Relaxed structures from a DFT study of randomly placed Ru vacancies in RuAl (Pm-3m); 2.8 per 100 lattice sites, or 6% of the Ru sites

They can include metastable forms, forms that only their symmetry keeps from distorting, and reference structures, such as a clean host or a free molecule. Many lattices were held, and may come from another functional. Learned potentials proposed many of the starting structures, and made any amorphous part.

A periodic cell (106 Al and 100 Ru atoms), relaxed in PBEsol with the lattice free:
206
Lattice="-0.0026 -11.8852 5.9478 2.9683 -5.9469 -11.9053 14.863 2.9776 2.9797" pbc="T T T"
Al 4.438 -7.435 -10.408
Al 10.378 -4.466 -10.404
Ru 5.957 -8.916 -8.913
Ru 5.915 -5.981 -8.909
Ru 2.949 -5.932 -8.914
Ru 11.886 -5.945 -8.927
Ru 17.826 -2.98 -8.909
Al 4.403 -10.346 -7.5
Al 7.434 -4.466 -7.46
Al 4.472 -13.37 -7.439
Al 7.427 -10.414 -7.442
Al 4.459 -7.478 -7.439
Al 7.425 -7.422 -7.431
Al 10.382 -7.417 -7.447
Al 13.374 -7.438 -7.439
Al 10.394 -4.471 -7.437
Al 13.367 -4.453 -7.44
Al 16.361 -4.471 -7.43
Al 4.467 -4.435 -7.444
Ru 5.947 -14.888 -5.958
Ru 2.992 -14.837 -5.956
Ru 2.992 -11.856 -5.984
Ru 8.891 -11.873 -5.955
Ru 11.888 -11.884 -5.952
Ru 8.887 -8.919 -5.964
Ru 11.882 -8.917 -5.955
Ru 14.864 -8.905 -5.952
Ru 3.003 -5.972 -5.967
Ru 5.957 -5.925 -5.961
Ru 11.87 -5.946 -5.961
Ru 8.913 -2.982 -5.968
Ru 14.879 -2.982 -5.963
Ru 2.985 -8.921 -5.944
Ru 8.902 -5.957 -5.939
Ru 14.855 -5.929 -5.941
Ru 2.956 -2.988 -5.948
Ru 5.946 -2.956 -5.932
Ru 11.903 -2.974 -5.932
Al 4.454 -16.352 -4.466
Al 4.473 -13.355 -4.482
Al 7.409 -13.359 -4.487
Al 10.394 -13.373 -4.476
Al 13.364 -13.372 -4.463
Al 4.453 -10.414 -4.463
Al 7.441 -10.407 -4.456
Al 10.392 -10.397 -4.458
Al 13.375 -10.398 -4.469
Al 16.342 -10.403 -4.463
Al 4.472 -7.429 -4.465
Al 7.416 -7.437 -4.468
Al 10.405 -7.43 -4.455
Al 13.367 -7.432 -4.466
Al 16.364 -7.42 -4.496
Al 1.485 -4.473 -4.475
Al 4.446 -4.455 -4.454
Al 10.397 -4.458 -4.465
Al 16.36 -4.46 -4.468
Al 7.438 -4.449 -4.457
Al 10.397 -1.487 -4.473
Al 13.397 -1.499 -4.45
Al 7.445 -16.374 -4.429
Al 13.39 -4.445 -4.449
Al 16.325 -1.501 -4.431
Ru 2.961 -14.852 -2.98
Ru 5.956 -14.855 -3.003
Ru 11.868 -14.871 -2.983
Ru 14.857 -14.853 -2.984
Ru 8.917 -14.844 -2.973
Ru 2.978 -11.901 -2.982
Ru 5.942 -11.87 -3.004
Ru 8.91 -11.893 -2.983
Ru 11.884 -11.886 -2.978
Ru 14.855 -11.882 -2.979
Ru 2.976 -8.913 -2.984
Ru 5.937 -8.93 -3.005
Ru 8.911 -8.909 -2.98
Ru 11.897 -8.92 -2.975
Ru 14.859 -8.918 -2.978
Ru 5.947 -5.957 -2.986
Ru 2.953 -5.944 -2.978
Ru 8.915 -5.945 -2.963
Ru 11.907 -5.924 -2.977
Ru 14.89 -5.948 -2.993
Ru 2.981 -2.953 -2.97
Ru 5.947 -2.97 -2.975
Ru 8.901 -2.953 -2.967
Ru 11.883 -2.968 -2.975
Al 4.456 -13.386 -1.495
Al 7.42 -13.375 -1.49
Al 10.41 -13.369 -1.476
Al 13.368 -13.375 -1.492
Al 16.347 -13.355 -1.502
Al 1.487 -10.402 -1.497
Al 4.451 -10.403 -1.495
Al 7.433 -10.398 -1.495
Al 10.392 -10.404 -1.496
Al 13.379 -10.405 -1.488
Al 16.35 -10.394 -1.492
Al 1.483 -7.436 -1.485
Al 4.459 -7.427 -1.497
Al 7.42 -7.433 -1.492
Al 10.41 -7.425 -1.501
Al 13.38 -7.421 -1.492
Al 16.349 -7.439 -1.473
Al 4.454 -4.45 -1.483
Al 7.423 -4.452 -1.482
Al 10.403 -4.454 -1.487
Al 1.495 -4.446 -1.487
Al 13.397 -4.448 -1.504
Al 16.334 -4.428 -1.498
Al 1.486 -1.481 -1.477
Al 4.469 -1.474 -1.493
Al 7.415 -1.469 -1.5
Al 10.4 -1.477 -1.473
Al 13.384 -1.49 -1.492
Ru 2.983 -11.887 0.014
Ru 5.94 -11.892 -0.007
Ru 8.903 -11.883 0.009
Ru 11.893 -11.887 0
Ru 14.862 -11.896 0.015
Ru 2.979 -8.918 -0.01
Ru 5.938 -8.929 0.017
Ru 8.916 -8.914 -0.007
Ru 11.886 -8.912 -0.009
Ru 14.857 -8.915 0.001
Ru 2.965 -5.934 -0.008
Ru 5.939 -5.944 -0.009
Ru 8.918 -5.94 -0.012
Ru 11.888 -5.94 -0.001
Ru 14.865 -5.924 -0.014
Ru 2.96 -2.959 0.019
Ru 8.91 -2.964 -0.001
Ru 11.901 -2.972 -0.009
Ru 14.859 -2.962 0.016
Ru 5.945 -2.938 0.002
Ru 3.002 0.002 0
Ru 5.945 0.005 0.002
Ru 8.885 0.006 0.003
Ru 11.89 0.003 0.004
Ru 14.86 -0.005 -0.014
Al 1.485 -13.374 1.485
Al 4.464 -13.36 1.495
Al 7.42 -13.36 1.493
Al 1.489 -10.392 1.483
Al 4.465 -10.412 1.498
Al 7.414 -10.413 1.488
Al 10.407 -10.397 1.482
Al 13.37 -10.396 1.484
Al 16.352 -10.39 1.491
Al 1.499 -7.442 1.484
Al 4.443 -7.418 1.485
Al 7.434 -7.421 1.474
Al 10.393 -7.433 1.488
Al 13.378 -7.42 1.48
Al 4.467 -4.461 1.475
Al 7.42 -4.452 1.483
Al 13.376 -4.459 1.492
Al 1.464 -4.437 1.499
Al 10.394 -4.448 1.486
Al 4.474 -1.458 1.503
Al 7.416 -1.472 1.502
Al 10.403 -1.483 1.483
Al 13.364 -1.48 1.495
Al 10.401 1.486 1.487
Al 13.375 1.494 1.488
Ru 2.961 -11.887 2.976
Ru 8.92 -11.878 2.975
Ru 11.906 -11.898 2.971
Ru 14.853 -11.87 2.985
Ru 2.986 -8.918 2.988
Ru 5.944 -8.893 2.963
Ru 8.897 -8.931 2.972
Ru 11.885 -8.909 2.973
Ru 14.856 -8.899 2.975
Ru 2.947 -5.906 2.994
Ru 5.939 -5.949 2.978
Ru 8.912 -5.94 2.969
Ru 11.877 -5.941 2.968
Ru 14.859 -5.946 2.982
Ru 5.935 -2.972 2.987
Ru 8.899 -2.956 2.975
Ru 11.885 -2.972 2.973
Ru 14.861 -2.96 2.999
Ru 11.903 0.004 2.99
Ru 14.857 0.005 2.973
Al 4.482 -10.416 4.434
Al 1.471 -10.406 4.465
Al 7.408 -10.401 4.456
Al 10.403 -10.398 4.468
Al 13.364 -10.392 4.47
Al 4.44 -7.412 4.471
Al 7.425 -7.428 4.471
Al 10.391 -7.43 4.457
Al 13.367 -7.427 4.465
Al 7.429 -4.456 4.46
Al 13.361 -4.457 4.458
Al 10.398 -4.447 4.462
Al 13.38 -1.473 4.478
Ru 14.853 -8.905 5.948
Ru 11.881 -5.944 5.95
Ru 14.858 -5.943 5.949
Ru 14.864 -2.994 5.941
Ru 5.919 -8.922 5.951
Ru 8.913 -8.914 5.951
Ru 11.883 -8.906 5.96
Al 13.384 -7.42 7.448

A periodic cell (106 Al and 100 Ru atoms), relaxed in PBEsol with the lattice free:
206
Lattice="-2.975 5.9508 -11.8991 2.969 -11.9001 -5.9474 -14.8547 -2.9749 -0.005" pbc="T T T"
Al -13.369 -7.426 -16.371
Al -10.397 -7.444 -16.36
Al -4.447 -7.415 -16.373
Al -7.426 -4.458 -16.366
Al -4.459 -4.486 -16.364
Al -1.5 -4.473 -16.375
Al -7.458 -7.453 -16.343
Ru -11.891 -8.92 -14.878
Ru -14.857 -5.95 -14.881
Ru -11.875 -5.965 -14.876
Ru -5.957 -5.982 -14.88
Ru -2.96 -5.957 -14.866
Ru -8.925 -5.933 -14.88
Ru -0.019 -5.943 -14.891
Ru -14.855 -2.977 -14.884
Ru -11.888 -2.973 -14.883
Ru -8.922 -2.968 -14.887
Ru -5.948 -2.975 -14.879
Ru -2.977 -2.997 -14.893
Al -13.378 -10.402 -13.388
Al -10.389 -10.409 -13.406
Al -7.443 -7.471 -13.395
Al -1.488 -7.451 -13.387
Al -13.382 -7.436 -13.382
Al -10.387 -7.437 -13.405
Al -4.458 -7.43 -13.394
Al -13.361 -4.463 -13.392
Al -10.413 -4.462 -13.378
Al -7.42 -4.475 -13.395
Al -4.474 -4.465 -13.402
Al -1.474 -4.46 -13.384
Al -16.358 -1.486 -13.392
Al -13.362 -1.487 -13.385
Al -10.416 -1.486 -13.384
Al -7.428 -1.486 -13.39
Al -4.455 -1.5 -13.383
Al -1.503 -1.501 -13.393
Al -7.449 1.485 -13.378
Al -4.45 1.48 -13.388
Ru -11.871 -8.918 -11.921
Ru -8.92 -8.925 -11.899
Ru 0.011 -8.925 -11.897
Ru -8.897 -5.966 -11.91
Ru -5.931 -5.966 -11.904
Ru -2.985 -5.972 -11.898
Ru -0.015 -5.968 -11.895
Ru -14.855 -5.933 -11.892
Ru -11.89 -5.942 -11.896
Ru -14.867 -2.978 -11.916
Ru -11.889 -2.979 -11.868
Ru -8.911 -2.974 -11.918
Ru -5.962 -2.973 -11.89
Ru -2.976 -2.982 -11.902
Ru -14.861 -0.017 -11.895
Ru -11.89 0.007 -11.884
Ru -8.92 -0.022 -11.885
Ru -5.944 -0.015 -11.904
Ru -2.961 -0.009 -11.882
Ru -14.839 2.974 -11.891
Ru -11.894 2.97 -11.914
Ru -8.92 2.989 -11.871
Ru -5.942 2.958 -11.898
Ru -2.992 2.982 -11.904
Al -13.364 -10.402 -10.413
Al -10.41 -10.418 -10.414
Al -7.409 -10.409 -10.425
Al -4.458 -10.431 -10.4
Al -13.365 -7.436 -10.424
Al -10.412 -7.418 -10.409
Al -7.412 -7.436 -10.426
Al -4.465 -7.416 -10.4
Al -1.49 -7.44 -10.412
Al -10.374 -4.45 -10.407
Al -7.448 -4.456 -10.407
Al -4.453 -4.467 -10.406
Al -1.491 -4.468 -10.419
Al -13.396 -4.442 -10.395
Al -16.338 -1.489 -10.405
Al -13.404 -1.508 -10.407
Al -10.374 -1.508 -10.406
Al -7.445 -1.495 -10.39
Al -4.462 -1.494 -10.422
Al -1.482 -1.488 -10.408
Al -16.354 1.476 -10.423
Al -13.361 1.491 -10.41
Al -10.423 1.493 -10.405
Al -7.428 1.464 -10.416
Al -4.456 1.482 -10.402
Al -4.463 4.461 -10.41
Ru -11.883 -11.899 -8.927
Ru -8.918 -11.889 -8.926
Ru -5.953 -11.897 -8.931
Ru -11.888 -8.919 -8.928
Ru -8.896 -8.925 -8.947
Ru -5.928 -8.921 -8.948
Ru -2.993 -8.921 -8.947
Ru -0.015 -8.923 -8.926
Ru -2.966 -5.953 -8.932
Ru -11.889 -5.906 -8.928
Ru -8.912 -5.949 -8.925
Ru -5.966 -5.932 -8.93
Ru 0.003 -5.943 -8.918
Ru -11.886 -2.971 -8.925
Ru -5.938 -2.978 -8.922
Ru -2.954 -2.959 -8.922
Ru -0.011 -2.986 -8.921
Ru -11.888 -0.053 -8.932
Ru -14.847 0.024 -8.929
Ru -8.937 0.033 -8.913
Ru -5.954 -0.013 -8.919
Ru -2.978 -0.006 -8.919
Ru -8.904 2.973 -8.9
Ru -5.964 2.983 -8.916
Ru -2.971 2.957 -8.906
Al -13.39 -4.445 -7.453
Al -10.383 -4.438 -7.451
Al -7.439 -1.49 -7.458
Al -1.466 1.469 -7.454
Al -10.398 -13.386 -7.439
Al -13.365 -10.41 -7.449
Al -10.402 -10.401 -7.444
Al -7.424 -10.409 -7.442
Al -4.47 -10.416 -7.442
Al -1.473 -10.415 -7.432
Al 1.469 -10.413 -7.431
Al -13.359 -7.425 -7.438
Al -10.404 -7.434 -7.448
Al -7.427 -7.434 -7.438
Al -4.459 -7.427 -7.441
Al -1.492 -7.433 -7.445
Al -4.454 -4.467 -7.438
Al -1.498 -4.462 -7.426
Al -7.441 -4.447 -7.444
Al -13.394 -1.498 -7.439
Al -10.382 -1.493 -7.44
Al -4.458 -1.486 -7.426
Al -1.485 -1.479 -7.433
Al -10.414 1.523 -7.442
Al -7.412 1.476 -7.436
Al -4.479 1.501 -7.428
Ru -11.897 -11.91 -5.957
Ru -8.909 -11.897 -5.962
Ru -2.982 -11.903 -5.954
Ru -8.916 -8.92 -5.959
Ru -2.959 -8.94 -5.951
Ru -11.883 -5.94 -5.953
Ru -8.92 -5.929 -5.965
Ru -0.002 -5.946 -5.952
Ru -11.886 -2.977 -5.981
Ru -5.957 -2.981 -5.958
Ru -0.001 -2.963 -5.957
Ru -14.855 -0.007 -5.965
Ru -11.875 0.034 -5.974
Ru -8.9 0.005 -5.962
Ru -2.977 0.02 -5.964
Ru -5.948 -11.915 -5.939
Ru -11.882 -8.917 -5.95
Ru -5.943 -8.914 -5.943
Ru -0.003 -8.913 -5.946
Ru -5.941 -5.945 -5.949
Ru -2.975 -5.949 -5.943
Ru -14.861 -2.977 -5.941
Ru -8.91 -2.966 -5.935
Ru -2.977 -2.979 -5.943
Ru -5.953 0.018 -5.944
Al -10.395 -10.417 -4.471
Al -7.437 -10.407 -4.478
Al -13.375 -7.438 -4.47
Al -10.39 -7.434 -4.468
Al -7.438 -7.429 -4.469
Al -4.453 -7.442 -4.465
Al -1.494 -7.441 -4.458
Al 1.491 -7.436 -4.458
Al -13.366 -4.454 -4.463
Al -10.407 -4.455 -4.465
Al -7.425 -4.468 -4.462
Al -4.461 -4.459 -4.455
Al -1.487 -4.456 -4.461
Al -13.359 -1.482 -4.475
Al -10.418 -1.477 -4.468
Al -4.461 -1.492 -4.462
Al -1.495 -1.494 -4.46
Al -4.465 1.5 -4.468
Al -7.416 -1.476 -4.444
Al -1.488 1.489 -4.449
Ru -11.886 -5.958 -2.985
Ru -5.945 -5.959 -2.975
Ru -2.968 -5.952 -2.969
Ru -0.004 -5.955 -2.981
Ru -8.916 -5.943 -2.972
Ru -14.867 -2.974 -2.957
Ru -11.888 -2.968 -2.976
Ru -8.914 -2.977 -2.979
Ru -5.943 -2.982 -2.969
Ru -2.974 -2.969 -2.951
Ru -0.001 -2.973 -2.974
Ru -5.919 0.009 -2.959
Ru -2.976 -0.002 -2.973
Al -13.36 -4.467 -1.491
Al -10.412 -4.47 -1.492
Al -7.412 -4.466 -1.478
Al -10.401 -1.484 -1.494
Al -7.425 -1.49 -1.496
Al -4.452 -1.49 -1.467
Al -1.497 -1.481 -1.476
Ru -14.852 -2.974 -0.012

A periodic cell (106 Al and 100 Ru atoms), relaxed in PBEsol with the lattice free:
206
Lattice="-0.0004 -5.9394 11.8819 -8.9185 8.9198 5.9467 -11.9012 -8.9262 -2.9786" pbc="T T T"
Al -13.396 -7.449 -1.488
Al -10.407 -7.425 -1.498
Ru -11.901 -8.922 -0.005
Ru -14.878 -5.95 -0.011
Ru -11.887 -5.949 -0.024
Ru -8.926 -5.95 -0.009
Ru -8.923 -2.99 -0.027
Ru -5.944 -2.97 0.003
Al -13.366 -7.426 1.475
Al -10.431 -7.444 1.487
Al -16.348 -4.465 1.493
Al -13.404 -4.475 1.472
Al -10.404 -4.466 1.476
Al -4.463 -4.469 1.475
Al -7.438 -4.449 1.483
Al -13.401 -1.485 1.492
Al -10.401 -1.487 1.471
Al -7.442 -1.5 1.485
Al -4.459 -1.476 1.488
Al -1.473 -1.468 1.48
Al -4.446 1.49 1.486
Ru -14.905 0.018 2.949
Ru -11.892 -11.889 2.968
Ru -11.923 -8.943 2.993
Ru -8.92 -8.92 2.961
Ru -14.874 -5.97 2.977
Ru -8.923 -5.965 2.968
Ru -5.953 -5.951 2.959
Ru -11.899 -5.931 2.978
Ru -17.856 -2.965 2.954
Ru -14.859 -2.986 2.982
Ru -11.901 -2.981 2.951
Ru -8.944 -2.974 2.974
Ru -5.933 -2.973 2.975
Ru -2.968 -2.973 2.964
Ru -17.848 -0.007 2.969
Ru -11.892 -0.023 2.983
Ru -8.927 -0.002 2.968
Ru -5.95 0.006 2.965
Ru -2.971 -0.014 2.994
Ru -8.924 2.966 2.97
Ru -5.957 2.972 2.974
Al -10.396 -7.445 4.442
Al -16.374 -4.468 4.44
Al -7.435 -4.471 4.432
Al -13.387 -1.492 4.449
Al -7.433 -1.478 4.445
Al -4.475 1.493 4.447
Al -13.422 -10.403 4.468
Al -10.402 -10.376 4.47
Al -13.401 -7.445 4.459
Al -7.449 -7.432 4.465
Al -13.374 -4.463 4.46
Al -10.421 -4.457 4.459
Al -4.456 -4.451 4.466
Al -19.347 -1.504 4.466
Al -16.349 -1.494 4.454
Al -10.42 -1.508 4.467
Al -4.458 -1.509 4.465
Al -1.491 -1.496 4.47
Al -16.354 1.49 4.46
Al -13.389 1.47 4.456
Al -10.405 1.486 4.451
Al -7.433 1.475 4.469
Al -13.378 4.471 4.463
Al -10.409 4.462 4.455
Al -7.444 4.459 4.464
Ru -11.88 -11.867 5.942
Ru -11.895 -8.911 5.937
Ru -11.901 -5.99 5.936
Ru -14.861 -5.93 5.938
Ru -8.938 -5.931 5.935
Ru -5.946 -5.949 5.931
Ru -17.843 -2.977 5.944
Ru -14.874 -2.98 5.942
Ru -8.919 -2.978 5.934
Ru -5.959 -2.975 5.935
Ru -17.849 0.01 5.918
Ru -14.853 -0.031 5.942
Ru -11.894 0.001 5.941
Ru -8.94 -0.019 5.941
Ru -2.975 0.007 5.94
Ru -14.874 2.971 5.929
Ru -11.89 2.971 5.939
Ru -8.921 2.974 5.946
Ru -5.951 2.975 5.944
Ru -11.889 5.948 5.947
Ru -8.921 5.944 5.947
Ru -5.912 -0.016 5.962
Al -13.389 -10.381 7.395
Al -10.373 -10.393 7.412
Al -16.348 -7.445 7.412
Al -13.401 -7.44 7.429
Al -10.398 -7.439 7.414
Al -7.434 -7.429 7.401
Al -4.467 -7.427 7.439
Al -16.371 -4.46 7.446
Al -13.375 -4.462 7.42
Al -10.425 -4.451 7.407
Al -7.427 -4.468 7.444
Al -4.458 -4.446 7.4
Al -1.485 -4.429 7.419
Al -19.327 -1.485 7.422
Al -16.366 -1.493 7.433
Al -13.376 -1.498 7.422
Al -10.417 -1.506 7.412
Al -7.44 -1.489 7.426
Al -4.417 -1.494 7.417
Al -16.346 1.475 7.411
Al -13.387 1.483 7.434
Al -10.405 1.487 7.438
Al -7.432 1.485 7.411
Al -10.402 4.454 7.432
Al -7.426 4.466 7.441
Al -4.455 1.482 7.45
Ru -11.907 -11.887 8.905
Ru -14.876 -8.92 8.908
Ru -11.881 -8.938 8.879
Ru -8.919 -8.911 8.911
Ru -5.982 -8.934 8.89
Ru -14.885 -5.962 8.916
Ru -8.921 -5.964 8.897
Ru -17.849 -5.948 8.919
Ru -11.896 -5.925 8.895
Ru -5.941 -5.94 8.914
Ru -2.977 -5.921 8.894
Ru -14.862 -2.973 8.897
Ru -11.903 -2.981 8.921
Ru -8.942 -2.979 8.895
Ru -5.911 -2.95 8.896
Ru -2.974 -2.964 8.91
Ru -14.882 -0.002 8.924
Ru -11.889 -0.022 8.895
Ru -8.918 -0.003 8.913
Ru -5.965 0 8.916
Ru -11.892 2.992 8.927
Ru -8.914 2.973 8.914
Ru -5.934 2.956 8.917
Ru -8.931 5.947 8.938
Ru -17.85 -2.974 8.951
Al -13.383 -10.394 10.399
Al -10.414 -10.405 10.385
Al -7.436 -10.414 10.391
Al -16.379 -7.423 10.402
Al -13.366 -7.438 10.376
Al -10.434 -7.426 10.396
Al -7.42 -7.423 10.402
Al -4.46 -7.431 10.382
Al -19.332 -4.474 10.422
Al -16.357 -4.466 10.4
Al -13.404 -4.452 10.401
Al -10.4 -4.468 10.397
Al -4.463 -4.454 10.403
Al -1.473 -4.455 10.397
Al -7.437 -4.448 10.382
Al -16.358 -1.477 10.405
Al -13.394 -1.495 10.401
Al -10.407 -1.483 10.394
Al -7.437 -1.502 10.403
Al -4.457 -1.465 10.392
Al -13.376 1.49 10.377
Al -10.403 1.488 10.391
Al -7.445 1.497 10.418
Al -10.409 4.465 10.413
Al -7.426 4.464 10.398
Ru -14.887 -8.901 11.874
Ru -11.903 -8.916 11.885
Ru -14.873 -5.947 11.881
Ru -11.903 -5.941 11.878
Ru -8.922 -5.941 11.88
Ru -5.948 -5.937 11.884
Ru -2.975 -5.942 11.883
Ru -17.846 -2.965 11.895
Ru -14.92 -2.969 11.912
Ru -11.894 -2.968 11.884
Ru -8.923 -2.973 11.885
Ru -5.944 -2.97 11.883
Ru -2.968 -2.946 11.87
Ru -14.856 0.006 11.879
Ru -11.893 0.002 11.881
Ru -8.931 -0.002 11.88
Ru -5.939 0.019 11.881
Ru -11.893 2.971 11.886
Ru -8.925 2.999 11.902
Al -16.36 -7.436 13.358
Al -19.301 -4.455 13.355
Al -16.406 -4.459 13.362
Al -13.378 -4.459 13.362
Al -10.421 -4.459 13.367
Al -7.438 -4.451 13.365
Al -16.399 -1.47 13.361
Al -13.378 -1.482 13.361
Al -10.413 -1.481 13.373
Al -7.44 -1.479 13.357
Al -4.461 -1.488 13.361
Al -10.407 1.485 13.368
Al -7.431 1.493 13.367
Ru -20.784 -5.924 14.836
Ru -14.859 -2.97 14.848
Ru -11.9 -2.966 14.855
Ru -11.891 0.008 14.857
Ru -8.909 0.019 14.854
Ru -5.951 -0.004 14.858
Ru -8.924 2.976 14.857
Al -10.41 1.499 16.349
Al -7.431 1.497 16.331
